Relaxed structures: I4/mmm Sr4As2O(001) on Fm-3m CaO(100)

1 cell of Sr4As2O(001) on 2 of CaO(100), with [100] along [001]; the film is strained by −0.9% and −0.9% in the plane and +0.6% along its normal. The learned potential PET-MAD placed the film on the substrate, for up to three pairs of terminations. DFT then relaxed up to 6 Å on each side of the interface, with the rest of the substrate held and the rest of the film rigid, and the same atoms of each slab alone.

The interface (6 As, 16 Ca, 19 O and 12 Sr atoms), relaxed in r2SCAN+rVV10:
53
Lattice="3.3892 3.3892 0 -3.3892 3.3892 0 0 0 56" pbc="T T F"
O -0.001 3.386 7.305
Ca -1.694 5.081 7.274
Ca 1.695 5.081 7.274
O -0.001 6.775 7.305
O 1.694 1.694 9.65
Ca -3.388 3.388 9.64
Ca 0.001 3.388 9.64
O 1.694 5.084 9.65
O 0 0 12.031
Ca -1.695 1.695 12.031
Ca 1.695 1.695 12.031
O 0 3.389 12.031
Ca 0 0 14.428
O -1.695 1.695 14.428
O 1.695 1.695 14.428
Ca 0 3.389 14.428
O 0 0 16.825
Ca -1.695 1.695 16.825
Ca 1.695 1.695 16.825
O 0 3.389 16.825
Ca 0 0 19.221
O -1.695 1.695 19.221
O 1.695 1.695 19.221
Ca 0 3.389 19.221
O -3.384 3.383 21.626
O 0 3.386 21.627
Ca -1.693 5.081 21.588
Ca 1.698 5.077 21.612
O 1.695 1.695 23.792
Ca -3.376 3.377 24.011
Ca -0.004 3.386 24.015
O 1.705 5.063 24.24
Sr 1.737 4.997 26.794
As -1.627 4.945 27.281
Sr 0.068 3.258 29.549
O 1.756 4.959 29.524
Sr 0.06 6.651 29.55
As -1.631 4.955 31.795
Sr 1.757 4.956 32.401
Sr -1.634 4.956 34.917
As 1.755 4.955 35.524
Sr 0.062 3.261 37.759
O -1.632 4.957 37.759
Sr 0.063 6.65 37.76
As 1.759 4.955 39.996
Sr -1.633 4.956 40.602
Sr 1.755 4.956 43.117
As -1.634 4.955 43.725
Sr 0.062 3.26 45.998
Sr 0.059 6.648 45.998
O 1.756 4.955 46.131
As -1.632 4.948 48.208
Sr 1.755 4.964 48.745

The strained slab of I4/mmm Sr4As2O(001) alone (6 As, 3 O and 12 Sr atoms), relaxed in r2SCAN+rVV10:
21
Lattice="3.3892 3.3892 0 -3.3892 3.3892 0 0 0 35.84" pbc="T T F"
Sr 1.774 4.925 6.954
As -1.615 4.922 7.466
O 1.774 4.923 9.54
Sr 0.08 3.227 9.677
Sr 0.079 6.616 9.677
As -1.614 4.922 11.956
Sr 1.773 4.924 12.562
Sr -1.617 4.923 15.077
As 1.771 4.922 15.684
Sr 0.078 3.229 17.92
O -1.616 4.925 17.919
Sr 0.079 6.618 17.921
As 1.775 4.922 20.156
Sr -1.616 4.924 20.762
Sr 1.772 4.923 23.278
As -1.618 4.922 23.885
Sr 0.078 3.227 26.158
Sr 0.075 6.615 26.158
O 1.772 4.922 26.291
As -1.616 4.916 28.368
Sr 1.771 4.931 28.906
